Relaxed structures: P4/mmm MnPd(110) on Fddd TiSi2(001)

4 cells of MnPd(110) on 3 of TiSi2(001), with [1-10] along [010]; the film is strained by +2.4% and −0.5% in the plane and −1.0% along its normal. The learned potential PET-MAD placed the film on the substrate, for up to three pairs of terminations. DFT then relaxed up to 6 Å on each side of the interface, with the rest of the substrate held and the rest of the film rigid, and the same atoms of each slab alone.

The interface (24 Mn, 24 Pd, 36 Si and 18 Ti atoms), relaxed in r2SCAN+rVV10:
102
Lattice="7.1139 4.1312 0 -7.1555 4.1312 0 0 0 35.84" pbc="T T F"
Si -2.375 1.488 6.644
Si 2.381 1.488 6.644
Si -0.024 2.642 6.646
Ti -2.403 4.13 6.621
Ti 2.353 4.13 6.621
Ti 7.11 4.13 6.621
Si -0.018 5.619 6.644
Si -2.423 6.773 6.646
Si 2.333 6.773 6.646
Ti -4.778 4.131 8.725
Ti -0.022 4.131 8.725
Ti 4.735 4.131 8.725
Si 0.021 1.376 8.752
Si -2.422 2.752 8.751
Si 2.334 2.752 8.751
Si -2.378 5.507 8.752
Si 2.378 5.507 8.752
Si -0.065 6.883 8.751
Ti -1.2 2.065 10.86
Ti 3.556 2.065 10.86
Si -3.562 3.47 10.857
Si 1.195 3.47 10.857
Si 5.951 3.47 10.857
Si -5.997 4.792 10.857
Si -1.241 4.792 10.857
Si 3.515 4.792 10.857
Ti 1.157 6.197 10.86
Ti -3.577 2.065 12.966
Ti 1.177 2.07 12.971
Si -5.941 3.469 12.988
Si -1.178 3.461 12.981
Si 3.587 3.46 12.984
Si -3.632 4.805 12.981
Si 1.144 4.795 12.983
Si 5.892 4.792 12.988
Ti -1.22 6.189 12.97
Si -2.341 1.414 15.127
Si 2.392 1.44 15.123
Si -0.047 2.736 15.13
Ti -2.422 4.106 15.114
Ti 2.382 4.145 15.135
Si 0 5.505 15.116
Si -2.437 6.812 15.121
Si 2.298 6.853 15.114
Ti 7.106 4.127 15.157
Ti 4.801 4.03 17.197
Ti -4.845 4.219 17.199
Si -0.096 1.446 17.311
Si -2.544 2.719 17.3
Si 2.306 2.835 17.294
Ti 0.007 4.115 17.272
Si -2.286 5.413 17.268
Si 2.424 5.579 17.316
Si 0.063 6.776 17.282
Pd -3.538 6.147 19.2
Pd 0.005 8.171 19.337
Mn 0.976 2.394 19.416
Mn -0.871 5.64 19.419
Pd -1.618 3.032 19.479
Mn -4.321 3.301 19.509
Pd 1.767 4.933 19.526
Mn 4.446 4.683 19.605
Mn 2.736 3.438 21.44
Mn -2.625 4.555 21.386
Pd -5.278 5.008 21.404
Mn 0.905 6.598 21.421
Pd -1.758 7.116 21.431
Mn -0.793 1.422 21.452
Pd 0.051 4.004 21.47
Pd 3.603 6.084 21.576
Mn 0.96 2.447 23.44
Mn -0.849 5.554 23.442
Pd -3.52 6.059 23.448
Pd 0.036 8.132 23.449
Pd -1.722 2.983 23.46
Mn -4.417 3.51 23.467
Mn 4.521 4.503 23.465
Pd 1.823 5.033 23.458
Mn -0.825 1.42 25.454
Mn 2.732 3.486 25.454
Pd 0.054 4.002 25.454
Mn -2.624 4.519 25.454
Pd -5.302 5.035 25.454
Pd 3.611 6.068 25.454
Mn 0.933 6.584 25.454
Pd -1.745 7.101 25.454
Mn 0.954 2.453 27.442
Pd -1.725 2.97 27.442
Mn -4.403 3.486 27.442
Mn 4.511 4.519 27.442
Pd 1.832 5.035 27.442
Mn -0.846 5.551 27.442
Pd -3.524 6.068 27.442
Pd 0.033 8.133 27.442
Mn -0.825 1.42 29.431
Mn 2.732 3.486 29.431
Pd 0.054 4.002 29.431
Mn -2.624 4.519 29.431
Pd -5.302 5.035 29.431
Pd 3.611 6.068 29.431
Mn 0.933 6.584 29.431
Pd -1.745 7.101 29.431

The strained slab of P4/mmm MnPd(110) alone (24 Mn and 24 Pd atoms), relaxed in r2SCAN+rVV10:
48
Lattice="7.1139 4.1312 0 -7.1555 4.1312 0 0 0 23.04" pbc="T T F"
Mn 0.976 2.433 6.5
Mn -4.38 3.466 6.5
Mn 4.533 4.498 6.5
Mn -0.823 5.531 6.5
Pd -1.703 2.949 6.607
Pd 1.854 5.015 6.607
Pd -3.502 6.048 6.607
Pd 0.055 8.113 6.607
Mn -0.803 1.4 8.512
Mn 2.754 3.465 8.512
Pd 0.076 3.982 8.52
Mn -2.603 4.498 8.512
Pd -5.281 5.015 8.52
Pd 3.632 6.047 8.52
Mn 0.954 6.564 8.512
Pd -1.724 7.08 8.52
Mn 0.975 2.433 10.514
Pd -1.703 2.949 10.515
Mn -4.381 3.465 10.514
Mn 4.532 4.498 10.514
Pd 1.854 5.015 10.515
Mn -0.824 5.531 10.514
Pd -3.502 6.047 10.515
Pd 0.055 8.113 10.515
Mn -0.803 1.4 12.514
Mn 2.754 3.465 12.514
Pd 0.076 3.982 12.514
Mn -2.602 4.498 12.514
Pd -5.28 5.015 12.514
Pd 3.633 6.047 12.514
Mn 0.955 6.564 12.514
Pd -1.724 7.08 12.514
Mn 0.975 2.433 14.503
Pd -1.703 2.949 14.503
Mn -4.381 3.465 14.503
Mn 4.532 4.498 14.503
Pd 1.854 5.015 14.503
Mn -0.824 5.531 14.503
Pd -3.502 6.047 14.503
Pd 0.055 8.113 14.503
Mn -0.803 1.4 16.491
Mn 2.754 3.465 16.491
Pd 0.076 3.982 16.491
Mn -2.602 4.498 16.491
Pd -5.28 5.015 16.491
Pd 3.633 6.047 16.491
Mn 0.955 6.564 16.491
Pd -1.724 7.08 16.491
